Relaxed structures from a DFT study of C on As's site at the As core of the 90° Shockley partial in GaAs (F-43m)

They can include metastable forms and reference structures, such as a clean host or a free molecule. Learned potentials proposed many of the starting structures, and made any amorphous part.

The defect in the dipole's cell (As287CGa288, charge -1), relaxed in r2SCAN:
576
Lattice="19.6274 -19.6999 0.0151 21.968 19.6999 -0.0305 0 0 16.0337" pbc="T T T"
Ga 22.719 -15.994 0.009
As 15.676 -13.535 0.009
As 22.625 -13.535 0.007
Ga 17.996 -12.712 0.01
As 10.98 -10.252 0.019
As 17.968 -10.25 0.007
Ga 20.289 -9.433 0.005
As 20.327 -6.974 0.006
As 27.235 -6.957 -0.001
Ga 22.645 -6.15 0.002
Ga 8.595 -6.116 0.017
Ga 15.705 -6.138 0
Ga 29.545 -6.129 0.018
As 36.213 -3.789 0.002
As 8.501 -3.659 0.016
As 22.769 -3.691 0.001
As 29.674 -3.662 0.012
Ga 3.803 -2.867 0.014
Ga 18.196 -2.866 0
Ga 25.091 -2.861 -0.006
As 18.541 -0.422 0.001
Ga 1.088 0.414 0.022
As 35.448 2.819 0
As 21.146 2.871 -0.005
As 14.36 3.002 -0.01
Ga 23.479 3.706 -0.007
Ga 37.749 3.706 -0.014
Ga 16.643 3.753 0
As 30.603 6.101 0.032
As 16.71 6.189 0.006
As 23.585 6.162 -0.003
Ga 19.004 6.993 -0.002
Ga 25.917 6.973 0.001
Ga 32.936 6.957 -0.004
As 12.132 9.414 -0.012
As 19.021 9.439 0.004
As 25.948 9.435 -0.002
Ga 14.425 10.217 0.029
Ga 21.318 10.265 -0.006
Ga 28.276 10.255 0.011
As 21.276 12.72 -0.009
As 28.246 12.722 -0.006
Ga 16.68 13.475 -0.001
Ga 23.579 13.543 -0.012
As 23.466 15.998 -0.022
Ga 18.831 16.796 -0.013
As 3.434 -0.416 0.077
Ga 7.904 0.398 0.058
Ga 30.613 3.615 0.082
As 14.398 12.654 0.076
Ga 31.958 -2.643 0.305
Ga 13.891 0.619 0.269
C 32.491 -0.669 0.717
Ga 11.645 0.609 1.301
As 34.412 -0.625 1.593
Ga 12.179 -6.049 1.943
As 12.242 -3.566 1.851
As 28.885 -0.489 1.903
Ga 24.343 0.424 1.932
As 10.97 2.932 1.894
Ga 8.702 7.015 1.944
As 16.976 -16.82 2.009
Ga 19.279 -15.987 2.015
As 19.167 -13.534 2.011
As 26.044 -13.504 1.988
Ga 14.467 -12.746 2.013
Ga 21.473 -12.714 2.009
As 14.467 -10.262 2.008
As 21.441 -10.259 2.006
As 28.305 -10.253 1.988
Ga 30.612 -9.498 1.999
Ga 9.818 -9.391 2.029
Ga 16.801 -9.432 2.014
Ga 23.744 -9.429 2.005
As 30.599 -7.073 2.005
As 16.843 -6.963 2.019
As 23.777 -6.978 2.003
As 9.829 -6.897 2.016
Ga 19.181 -6.15 2.012
Ga 26.084 -6.168 1.996
As 5.021 -3.671 2.027
As 19.312 -3.69 2.017
As 26.185 -3.715 1.991
Ga 35.041 -2.989 1.991
Ga 21.652 -2.856 2.002
Ga 28.494 -2.932 1.984
Ga 14.688 -2.807 1.979
As 21.985 -0.409 1.986
Ga 17.507 0.413 2.032
Ga 39.243 0.423 1.974
As 4.234 2.872 1.998
As 17.719 2.871 2.005
As 24.645 2.873 1.985
Ga 34.139 3.574 1.985
Ga 20.024 3.699 2.004
Ga 27.021 3.664 1.988
Ga 6.489 3.754 1.96
Ga 13.212 3.822 1.968
As 27.093 6.135 1.998
As 34.101 6.075 1.987
As 13.269 6.241 2.002
As 20.129 6.155 2.003
Ga 29.445 6.932 2.044
Ga 15.573 6.991 2.011
Ga 22.438 6.986 2.002
As 15.577 9.426 2.028
As 22.471 9.445 2.001
As 29.466 9.424 2.016
Ga 17.867 10.245 2.01
Ga 24.787 10.269 2.001
As 17.826 12.69 2.01
As 24.758 12.731 1.996
Ga 20.109 13.525 1.997
Ga 27.078 13.567 2.001
As 19.997 15.977 1.986
Ga 22.274 16.816 1.981
As 21.937 19.272 1.985
Ga 32.87 -6.263 2.102
Ga 7.341 -2.792 2.064
As 15.215 -0.397 2.061
Ga 31.268 0.215 2.055
Ga 4.638 0.422 2.064
As 31.743 2.69 2.091
As 32.808 -3.836 2.235
As 7.024 -0.338 2.202
As 11.755 -0.359 3.633
Ga 35.554 0.375 3.775
Ga 11.192 -2.749 3.912
As 38.001 -0.427 3.889
Ga 27.731 0.394 3.862
Ga 9.857 3.803 3.923
As 9.845 6.236 3.94
As 20.434 -16.825 4.017
Ga 22.726 -15.996 4.021
As 15.667 -13.554 4.011
As 22.616 -13.544 4.013
Ga 17.991 -12.725 4.013
Ga 24.907 -12.72 4.007
As 10.981 -10.268 4.024
As 17.97 -10.263 4.012
As 24.866 -10.274 4.007
Ga 27.161 -9.473 3.998
Ga 13.304 -9.39 4.004
Ga 20.291 -9.441 4.01
As 20.334 -6.982 4.009
As 27.163 -7.041 4.004
As 13.325 -6.899 3.983
Ga 29.471 -6.32 4.012
Ga 22.65 -6.15 4.005
Ga 15.682 -6.108 4.02
Ga 8.673 -6.002 4.027
As 29.471 -3.911 3.994
As 22.778 -3.694 3.999
As 36.207 -3.74 4.006
As 15.782 -3.641 4.03
As 8.698 -3.493 4.031
Ga 3.778 -2.879 4.019
Ga 25.098 -2.869 3.99
Ga 18.167 -2.846 4.018
As 3.432 -0.424 4.017
As 25.408 -0.42 3.951
Ga 1.111 0.418 3.993
Ga 14.056 0.398 4.047
Ga 20.887 0.42 4.024
As 28.168 2.821 4.009
As 35.39 2.838 3.971
As 14.286 2.872 3.957
As 21.162 2.872 4.003
As 7.572 2.999 3.989
Ga 16.581 3.687 4.002
Ga 23.496 3.701 3.994
Ga 37.73 3.681 3.97
As 16.68 6.143 4.013
As 23.6 6.163 4
Ga 32.939 6.934 4.001
Ga 12.135 7.024 4.002
Ga 18.98 6.963 4.006
Ga 25.932 6.982 4
As 19.008 9.415 4.008
As 12.125 9.452 4.008
As 25.972 9.454 4.001
Ga 14.431 10.217 4.034
Ga 21.306 10.251 4.005
Ga 28.305 10.295 4.011
As 21.267 12.706 4.001
As 28.306 12.781 4
Ga 16.669 13.507 4.008
Ga 23.568 13.531 3.997
As 23.449 15.986 3.987
Ga 18.826 16.832 3.97
As 18.533 -0.403 4.077
Ga 30.603 3.531 4.098
As 30.612 6.044 4.055
As 14.404 12.648 4.069
Ga 31.68 -3.023 4.265
Ga 8.064 0.608 4.289
As 31.206 -0.616 4.653
Ga 10.305 0.599 5.327
As 28.922 -0.619 5.73
As 34.775 -0.483 5.911
Ga 39.204 0.413 5.906
As 10.939 2.924 5.904
As 16.945 -16.828 6.009
Ga 19.259 -16.001 6.017
As 19.155 -13.544 6.02
As 26.041 -13.504 6.025
Ga 14.502 -12.709 6.016
Ga 21.464 -12.725 6.019
As 21.431 -10.267 6.018
As 28.307 -10.259 6.002
As 14.484 -10.239 6.004
Ga 30.607 -9.478 6.031
Ga 9.819 -9.399 6.027
Ga 16.816 -9.425 6.014
Ga 23.734 -9.441 6.01
As 30.601 -7.051 6.041
As 16.858 -6.964 6.009
As 23.762 -6.99 6.012
As 9.828 -6.905 6.028
Ga 19.193 -6.15 6.012
Ga 26.068 -6.195 6.009
Ga 12.175 -6.053 6.007
As 4.995 -3.702 6.016
As 19.328 -3.694 6.007
As 26.145 -3.748 6.008
As 12.229 -3.564 6.005
Ga 28.448 -3.014 5.976
Ga 21.669 -2.862 6.006
Ga 35.068 -2.943 6.016
Ga 7.302 -2.812 6.014
As 22.021 -0.416 6.011
Ga 24.354 0.43 5.981
As 4.229 2.876 6.013
As 17.698 2.869 6.012
As 24.638 2.878 6.003
Ga 13.23 3.717 5.969
Ga 20.018 3.688 6.004
Ga 26.999 3.685 5.992
Ga 34.222 3.67 6.023
Ga 6.494 3.755 6.019
As 20.124 6.148 6.009
As 27.088 6.148 6.009
As 34.151 6.139 6.005
As 13.254 6.167 5.99
Ga 29.439 6.941 6.033
Ga 8.707 7.003 5.963
Ga 15.551 6.969 6.016
Ga 22.437 6.975 6.004
As 15.566 9.413 6.036
As 22.468 9.434 6.007
As 29.464 9.428 6.016
Ga 17.86 10.232 6.008
Ga 24.784 10.254 6.004
As 17.824 12.679 6
As 24.748 12.714 6
Ga 20.104 13.535 5.998
Ga 27.065 13.542 5.998
As 19.987 15.992 5.98
Ga 22.271 16.827 5.985
As 21.944 19.285 5.955
Ga 32.896 -6.285 6.101
Ga 14.643 -2.779 6.056
As 6.742 -0.402 6.095
Ga 4.459 0.411 6.055
Ga 17.331 0.422 6.071
As 32.861 -3.86 6.194
As 14.936 -0.329 6.197
As 31.905 2.79 6.153
Ga 32.534 0.394 6.432
As 10.194 -0.387 7.638
Ga 10.812 -2.775 7.912
As 25.546 -0.422 7.935
Ga 27.958 0.405 7.889
Ga 35.923 0.393 7.868
Ga 9.871 3.772 7.925
As 20.42 -16.827 8.025
Ga 22.713 -15.999 8.026
As 15.676 -13.533 8.026
As 22.619 -13.541 8.023
Ga 17.997 -12.712 8.027
Ga 24.902 -12.68 8.016
As 10.982 -10.257 8.036
As 17.969 -10.25 8.024
As 24.877 -10.236 8.016
Ga 13.315 -9.418 8.013
Ga 20.29 -9.433 8.022
Ga 27.182 -9.435 8.006
As 20.329 -6.974 8.022
As 27.203 -6.988 8.017
As 13.357 -6.943 7.989
Ga 29.506 -6.194 8.038
Ga 8.595 -6.119 8.033
Ga 15.707 -6.139 8.016
Ga 22.648 -6.15 8.019
As 36.218 -3.794 8.004
As 8.5 -3.661 8.034
As 15.838 -3.682 8.01
As 22.778 -3.689 8.016
As 29.562 -3.739 8.033
Ga 3.8 -2.867 8.029
Ga 18.2 -2.866 8.015
Ga 25.103 -2.861 8.009
As 18.548 -0.421 8.013
As 38.215 -0.438 7.964
Ga 1.078 0.412 8.034
Ga 20.874 0.42 7.992
As 28.201 2.849 7.983
As 35.437 2.826 8.014
As 7.627 2.879 7.999
As 21.152 2.871 8.01
As 14.36 3.004 8.007
Ga 23.486 3.703 8.005
Ga 37.747 3.707 8.002
Ga 16.641 3.758 8.016
As 30.61 6.091 8.048
As 9.839 6.206 7.962
As 16.706 6.196 8.023
As 23.589 6.159 8.012
Ga 12.136 6.984 7.993
Ga 19.002 6.996 8.013
Ga 25.922 6.968 8.015
Ga 32.943 6.95 8.014
As 12.13 9.414 8.006
As 19.017 9.443 8.016
As 25.95 9.431 8.014
Ga 14.426 10.212 8.049
Ga 28.28 10.244 8.024
Ga 21.316 10.267 8.009
As 21.271 12.723 8.004
As 28.248 12.714 8.01
Ga 16.681 13.466 8.008
Ga 23.575 13.544 8.003
As 23.462 16 7.992
Ga 18.837 16.798 7.996
As 3.427 -0.417 8.092
Ga 7.901 0.397 8.075
Ga 30.601 3.603 8.108
As 14.398 12.647 8.096
Ga 31.873 -3.017 8.256
Ga 13.89 0.62 8.285
As 32.42 -0.628 8.747
Ga 11.644 0.61 9.318
As 34.716 -0.62 9.745
As 12.242 -3.568 9.867
Ga 24.347 0.423 9.94
As 10.97 2.932 9.911
As 16.97 -16.818 10.03
Ga 19.276 -15.989 10.033
As 19.165 -13.535 10.029
As 26.043 -13.506 10.005
Ga 14.469 -12.747 10.033
Ga 21.472 -12.716 10.026
As 14.467 -10.263 10.026
As 21.439 -10.26 10.024
As 28.305 -10.256 10.006
Ga 30.614 -9.501 10.02
Ga 9.819 -9.395 10.046
Ga 16.801 -9.433 10.031
Ga 23.742 -9.432 10.024
As 30.605 -7.075 10.029
As 16.843 -6.964 10.035
As 23.773 -6.98 10.023
As 9.829 -6.9 10.033
Ga 19.182 -6.151 10.028
Ga 26.079 -6.172 10.021
Ga 12.179 -6.051 9.959
As 5.018 -3.672 10.041
As 19.314 -3.69 10.032
As 26.178 -3.716 10.018
Ga 35.094 -3.039 10.027
Ga 21.655 -2.857 10.017
Ga 28.486 -2.934 10.046
Ga 14.689 -2.807 9.994
As 28.825 -0.479 9.982
As 21.987 -0.409 9.996
Ga 17.509 0.413 10.043
Ga 39.246 0.427 9.998
As 4.232 2.871 10.014
As 17.72 2.872 10.018
As 24.648 2.871 10.002
Ga 34.153 3.567 10.029
Ga 20.025 3.699 10.016
Ga 27.025 3.662 10.016
Ga 6.487 3.753 9.976
Ga 13.212 3.823 9.985
As 27.095 6.132 10.017
As 34.101 6.07 10.013
As 13.268 6.242 10.02
As 20.129 6.156 10.017
Ga 8.701 7.013 9.962
Ga 15.571 6.995 10.032
Ga 22.439 6.986 10.016
As 22.47 9.445 10.015
As 29.468 9.416 10.034
Ga 17.867 10.243 10.025
Ga 24.787 10.269 10.016
As 17.825 12.688 10.024
As 24.756 12.731 10.01
Ga 20.108 13.526 10.014
Ga 27.077 13.565 10.015
As 19.996 15.979 10.001
Ga 22.274 16.816 9.997
As 21.938 19.272 10.006
Ga 32.888 -6.288 10.146
Ga 7.339 -2.792 10.079
As 15.216 -0.397 10.074
Ga 4.631 0.421 10.081
Ga 29.448 6.921 10.066
As 15.574 9.431 10.053
As 7.018 -0.339 10.219
As 31.718 2.761 10.175
As 32.842 -3.861 10.291
Ga 31.072 0.379 10.537
As 11.757 -0.359 11.649
Ga 11.193 -2.749 11.928
As 38.036 -0.43 11.939
Ga 27.653 0.403 11.918
Ga 35.634 0.408 11.906
Ga 9.857 3.804 11.94
As 20.434 -16.825 12.035
Ga 22.726 -15.996 12.037
As 15.67 -13.549 12.033
As 22.616 -13.545 12.031
Ga 17.993 -12.722 12.032
Ga 24.908 -12.72 12.024
As 10.981 -10.269 12.044
As 17.97 -10.261 12.03
As 24.867 -10.274 12.025
Ga 27.162 -9.472 12.016
Ga 13.303 -9.391 12.022
Ga 20.29 -9.441 12.029
As 20.331 -6.983 12.027
As 27.164 -7.04 12.025
As 13.324 -6.9 11.999
Ga 29.473 -6.32 12.035
Ga 22.646 -6.153 12.025
Ga 15.682 -6.109 12.037
Ga 8.672 -6.001 12.042
As 29.472 -3.909 12.038
As 36.232 -3.772 12.047
As 22.769 -3.697 12.021
As 15.782 -3.642 12.045
As 8.697 -3.492 12.046
Ga 3.776 -2.88 12.036
Ga 25.087 -2.876 12.019
Ga 18.167 -2.847 12.033
As 3.428 -0.424 12.038
As 25.354 -0.423 11.987
Ga 1.105 0.417 12.019
Ga 20.883 0.421 12.035
As 28.159 2.823 12.046
As 14.287 2.872 11.972
As 21.16 2.873 12.017
As 35.4 2.853 12.023
As 7.572 2.999 12.005
Ga 16.582 3.686 12.017
Ga 23.494 3.701 12.01
Ga 37.738 3.691 11.999
As 16.681 6.141 12.03
As 9.845 6.237 11.959
As 23.599 6.163 12.015
Ga 32.938 6.933 12.03
Ga 12.135 7.024 12.021
Ga 18.981 6.963 12.022
Ga 25.931 6.983 12.018
As 19.008 9.415 12.025
As 12.127 9.452 12.03
As 25.97 9.455 12.016
Ga 21.306 10.251 12.021
Ga 28.303 10.296 12.025
As 21.266 12.707 12.018
As 28.305 12.783 12.014
Ga 16.681 13.483 12.036
Ga 23.567 13.532 12.013
As 23.447 15.986 12.005
Ga 18.839 16.821 11.999
As 18.531 -0.404 12.089
Ga 14.058 0.397 12.062
As 30.604 6.062 12.104
Ga 14.431 10.219 12.068
As 14.407 12.651 12.123
Ga 30.599 3.557 12.205
Ga 31.676 -3.013 12.316
Ga 8.064 0.608 12.304
As 31.185 -0.619 12.907
Ga 10.306 0.599 13.341
As 28.841 -0.625 13.778
As 10.939 2.923 13.921
As 16.953 -16.829 14.034
Ga 19.264 -16.001 14.037
As 19.157 -13.544 14.039
As 26.044 -13.5 14.042
Ga 14.493 -12.718 14.037
Ga 21.466 -12.724 14.037
As 21.432 -10.267 14.035
As 28.313 -10.251 14.02
As 14.479 -10.245 14.023
Ga 9.818 -9.393 14.045
Ga 16.811 -9.429 14.032
Ga 23.735 -9.441 14.028
As 16.854 -6.967 14.026
As 23.761 -6.992 14.031
As 9.828 -6.901 14.044
Ga 19.189 -6.153 14.03
Ga 26.067 -6.198 14.033
Ga 12.175 -6.051 14.023
As 26.139 -3.755 14.033
As 4.996 -3.701 14.031
As 19.32 -3.696 14.025
As 12.23 -3.563 14.021
Ga 28.441 -3.027 14.035
Ga 21.658 -2.864 14.026
Ga 35.079 -2.949 14.035
Ga 7.302 -2.811 14.03
As 34.73 -0.504 13.951
As 21.995 -0.417 14.032
Ga 24.315 0.437 14.014
Ga 39.204 0.41 13.961
As 4.231 2.877 14.03
As 17.698 2.867 14.028
As 24.627 2.882 14.024
Ga 13.231 3.715 13.986
Ga 20.017 3.687 14.02
Ga 26.987 3.691 14.025
Ga 6.496 3.758 14.035
As 20.124 6.147 14.025
As 34.14 6.123 14.03
As 13.256 6.165 14.008
As 27.081 6.155 14.03
Ga 8.709 7.009 13.981
Ga 15.553 6.964 14.035
Ga 22.437 6.975 14.02
As 22.468 9.434 14.023
As 29.458 9.445 14.038
Ga 17.865 10.226 14.031
Ga 24.784 10.255 14.02
As 17.831 12.671 14.031
As 24.749 12.715 14.015
Ga 20.108 13.531 14.02
Ga 27.065 13.544 14.013
As 19.993 15.989 14.01
Ga 22.274 16.826 14.009
As 21.944 19.284 13.989
Ga 30.613 -9.466 14.051
As 30.611 -7.037 14.061
Ga 32.89 -6.222 14.143
Ga 14.644 -2.779 14.072
As 6.744 -0.401 14.111
Ga 4.461 0.413 14.072
Ga 17.332 0.421 14.087
Ga 34.194 3.646 14.071
Ga 29.427 6.965 14.066
As 15.571 9.406 14.059
As 14.937 -0.329 14.213
As 31.91 2.686 14.236
As 32.848 -3.782 14.282
Ga 32.531 0.231 14.866
As 10.196 -0.386 15.653
Ga 10.813 -2.774 15.929
Ga 27.913 0.402 15.908
Ga 35.857 0.366 15.911
Ga 9.872 3.772 15.941
As 20.427 -16.825 16.044
Ga 24.909 -12.67 16.033
As 24.89 -10.223 16.033
Ga 13.313 -9.416 16.03
Ga 27.196 -9.41 16.022
As 13.356 -6.942 16.006
As 15.835 -3.682 16.028
As 25.513 -0.42 15.956
As 38.17 -0.443 16.002
Ga 20.864 0.422 16.018
As 28.199 2.849 16
As 7.628 2.88 16.015
As 9.84 6.207 15.978
Ga 12.137 6.984 16.009
